Relaxed point defects in Ta5NbC4 (C2/m)

Each is one defect in a periodic cell, named by the atoms that it adds and removes. Nearby atoms may have rearranged, and its site needn't be the most stable one. Unless it was free, the lattice is the bulk crystal's, which may come from another functional.

One Ta vacancy (C24Nb6Ta29), relaxed in r2SCAN:
59
Lattice="2.975 0 -12.135 8.306 -4.6665 -6.0646 -16.6121 0 12.1291" pbc="T T T"
Ta 5.448 -1.576 -13.185
Ta 7.258 -3.128 -11.091
C 2.575 -1.561 -10.637
Ta 4.68 -1.567 -10.067
C 0.078 -3.115 -9.609
C 0.092 0 -9.637
Nb 2.244 0 -9.152
Nb 2.226 -3.131 -9.05
C 4.398 -3.107 -8.573
Ta -0.258 -1.549 -8.149
C 1.9 -1.555 -7.553
Ta -2.858 -3.091 -7.121
Ta -2.816 0 -7.123
Ta 1.487 -3.119 -6.067
Ta 1.487 0 -6.067
Ta -1.048 -1.538 -5.027
C -5.731 -3.105 -4.572
C 1.075 -1.555 -4.582
C -5.734 0 -4.574
Ta -3.626 -3.1 -4.002
Ta 3.233 -1.549 -3.986
Ta -3.598 0 -3.98
C -1.423 -3.107 -3.562
C -8.228 -1.551 -3.545
C -1.408 0 -3.543
Nb 0.749 -3.131 -3.085
Nb -6.08 -1.535 -2.986
Nb 0.731 0 -2.983
C 2.897 -3.115 -2.526
C -3.908 -1.56 -2.508
Ta -8.564 -3.118 -2.085
Ta -1.705 -1.567 -2.068
Ta -8.576 0 -2.081
C -6.406 -3.112 -1.489
C 0.4 -1.561 -1.498
C -6.4 0 -1.472
Ta -4.283 -3.128 -1.044
Ta -4.221 0 -1.025
Ta 0 -3.062 0
Ta -6.819 -1.547 -0.003
Ta -9.416 0 1.019
Ta -2.473 -1.576 1.05
C -7.231 -3.112 1.483
C -7.237 0 1.466
Ta -5.073 -3.118 2.079
Ta -5.061 0 2.075
C -9.729 -1.56 2.502
Nb -7.557 -1.535 2.98
C -5.409 -1.551 3.539
C -12.229 0 3.537
Ta -10.011 -3.1 3.996
Ta -10.04 0 3.974
C -7.906 -3.105 4.567
C -7.903 0 4.569
Ta -12.589 -1.538 5.021
Ta -8.306 -1.605 6.065
Ta -10.779 -3.091 7.115
Ta -10.821 0 7.117
C -13.729 0 9.631

One Nb vacancy (C24Nb5Ta30), relaxed in r2SCAN:
59
Lattice="2.975 0 -12.135 8.306 -4.6665 -6.0646 -16.6121 0 12.1291" pbc="T T T"
Ta 3.02 -3.13 -12.159
Ta 7.235 -3.106 -11.074
C 2.594 -1.592 -10.672
Ta 4.675 -1.522 -10.01
C 0.086 -3.109 -9.649
C 0.074 0 -9.647
Nb 2.231 -3.058 -9.101
C 4.377 -3.109 -8.554
Ta -0.212 -1.522 -8.192
C 1.869 -1.592 -7.53
Ta -2.772 -3.106 -7.129
Ta 3.953 -1.515 -7.128
Ta -2.753 0 -7.115
Ta -5.286 -1.536 -6.094
Ta 1.47 0 -6.136
Ta 1.442 -3.13 -6.044
Ta -1.071 -1.56 -5.009
C -5.712 -3.075 -4.608
C 1.062 -1.549 -4.586
C -5.729 0 -4.577
Ta 3.227 -1.558 -4.014
Ta -3.597 0 -3.962
Ta -3.631 -3.145 -3.946
C -8.22 -1.558 -3.584
C -1.43 -3.107 -3.539
C -1.421 0 -3.534
Nb 0.744 -3.112 -3.034
Nb -6.075 -1.608 -3.037
Nb 0.744 0 -3.034
C 2.917 -3.107 -2.528
C -3.929 -1.558 -2.489
Ta -8.518 -3.145 -2.127
Ta -1.739 -1.558 -2.053
Ta -8.553 0 -2.112
C -6.437 -3.075 -1.466
C 0.425 -1.549 -1.482
C -6.421 0 -1.496
Ta -4.353 -3.151 -1.064
Ta -11.078 -1.56 -1.064
Ta -4.312 0 -1.033
Ta -6.864 -1.536 0.021
Ta -13.62 0 0.063
Ta -9.396 0 1.042
Ta -2.466 -1.515 1.061
C -7.244 -3.117 1.479
C -7.255 0 1.492
Ta -5.079 -3.109 2.051
Ta -5.095 0 2.058
C -9.736 -1.559 2.525
Nb -7.562 -1.554 3.031
C -5.389 -1.559 3.536
C -12.223 0 3.574
Ta -10.045 -3.109 4.011
Ta -10.029 0 4.003
C -7.881 -3.117 4.583
C -7.869 0 4.57
Ta -10.772 -3.151 7.125
Ta -10.812 0 7.094
C -13.704 0 9.596

One C vacancy (C23Nb6Ta30), relaxed in r2SCAN:
59
Lattice="2.975 0 -12.135 8.306 -4.6665 -6.0646 -16.6121 0 12.1291" pbc="T T T"
Ta 2.976 -3.119 -12.133
C 2.573 -1.552 -10.645
Ta 4.721 -1.549 -10.055
C 0.074 -3.111 -9.625
C 0.065 0 -9.616
Nb 2.231 -3.119 -9.093
Nb 2.221 0 -9.087
C 4.384 -3.112 -8.58
Ta -0.261 -1.564 -8.14
C 1.893 -1.567 -7.535
Ta -2.781 -3.114 -7.11
Ta -2.8 0 -7.126
Ta 1.478 -3.106 -6.073
Ta -5.33 -1.548 -6.069
Ta 1.48 0 -6.051
Ta -1.045 -1.569 -5.024
C -5.733 -3.115 -4.581
C 1.084 -1.581 -4.584
C -5.741 0 -4.58
Ta -3.585 -3.118 -3.991
Ta 3.232 -1.567 -3.989
Ta -3.584 0 -3.987
C -1.406 -3.115 -3.564
C -8.232 -1.556 -3.561
C -1.413 0 -3.551
Nb 0.748 0 -3.06
Nb 0.738 -3.073 -2.983
Nb -6.075 -1.548 -3.028
C 2.906 -3.117 -2.522
C -3.922 -1.554 -2.515
Ta -8.567 -3.103 -2.076
Ta -1.755 -1.556 -2.081
Ta -8.556 0 -2.084
C -6.413 -3.099 -1.47
C 0.415 -1.559 -1.501
C -6.413 0 -1.475
Ta -4.28 -3.113 -1.04
Ta -11.087 -1.553 -1.046
Ta -4.292 0 -1.03
Ta -6.828 -1.56 -0.009
Ta -9.351 -3.098 1.041
Ta -2.522 -1.555 1.034
Ta -9.377 0 0.98
C -7.222 -3.086 1.481
Ta -5.074 -3.099 2.075
Ta -5.024 0 2.062
C -9.712 -1.552 2.501
Nb -7.568 -1.593 3.082
C -5.4 -1.549 3.542
C -12.226 0 3.549
Ta -10.061 -3.11 3.984
Ta -10.035 0 3.957
C -7.891 -3.107 4.563
C -7.898 0 4.572
Ta -12.586 -1.554 5.024
Ta -10.828 -3.112 7.099
Ta -10.847 0 7.099
C -13.711 0 9.605
Ta -16.604 0 12.107
